Crystal record: Fr2TlInI6 (Fm-3m)

Fr2TlInI6 was derived from Fr2TlInBr6 (Fm-3m; itself a constructed crystal) by replacing Br by I.

The geometry is from r2SCAN (our DFT code, 500 eV cutoff) under symmetry constraints. Values from the hybrid HSE06 (VASP), PBEsol (VASP) and r2SCAN+SOC (our DFT code) follow a separate relaxation.

Computing times, on virtual CPUs of a shared AMD EPYC server
Method | k-points | One run
r2SCAN (our DFT code) | 4×4×4 | 52 s on 1 CPU
PBEsol (VASP) | 4×4×4 | not given
r2SCAN+SOC (our DFT code) | 4×4×4 | 35 s on 4 CPUs
RS-DDH (VASP) | 2×2×2 | not given
HSE06 (VASP) | 2×2×2 | not given
One run is the wall time to compute the 10-atom cell from scratch, at fixed geometry with those k-points, plus any analysis of its bands, orbitals and charges, which differs between methods. One run of RS-DDH (VASP) leaves out the run for its permittivity. Semilocal runs correct the energies, forces and stresses of HSE06 (VASP) for a coarse k-mesh, and a single run's time leaves them out.

The formation energy's elemental references include the I2 molecule. The HSE06 k-mesh is coarse, which can put its gap about 0.05 eV off.

Cubic, Fm-3m (No. 225), with a = 12.481 Å
I 24e (0, 0, 0.2652)
In 4b (0, 0, 1/2)
Tl 4a (0, 0, 0)
Fr 8c (1/4, 1/4, 1/4)

Tl has 6 I at 3.31 Å; In has 6 I at 2.93 Å.

Property | r2SCAN | HSE06 | PBEsol | r2SCAN+SOC
Band gap (eV) | 1.18 | 1.61 | 0.62 | 1.03
Formation energy (eV/atom) | −1.258 | −1.124 | −1.099 | −1.236
Volume per atom (Å³) | 48.61 | 49.32 | 45.96 | 48.47
Bulk modulus (GPa) | n/a | n/a | 15 | n/a
Harmonic-mean electron mass (m_e) | 0.264 | 0.266 | 0.221 | 0.262
Harmonic-mean hole mass (m_e) | 0.51 | 0.49 | 0.44 | 0.55
Long-wavelength refractive index | 2.16 | n/a | 2.45 | n/a
Shear modulus (GPa) | n/a | n/a | 5 | n/a
Debye temperature from elasticity (K) | n/a | n/a | 91 | n/a
Highest TO phonon at Γ (cm⁻¹) | 127 | 126 | 131 | n/a

In r2SCAN the gap is indirect; the valence edge is mainly I p and Tl s; the conduction edge is mainly In s, I p and Tl p. HLE16 in the program VASP disagrees on the harmonic-mean hole mass, giving 0.79 m_e.

At 0 K, r2SCAN finds a vibration that is very soft or unstable.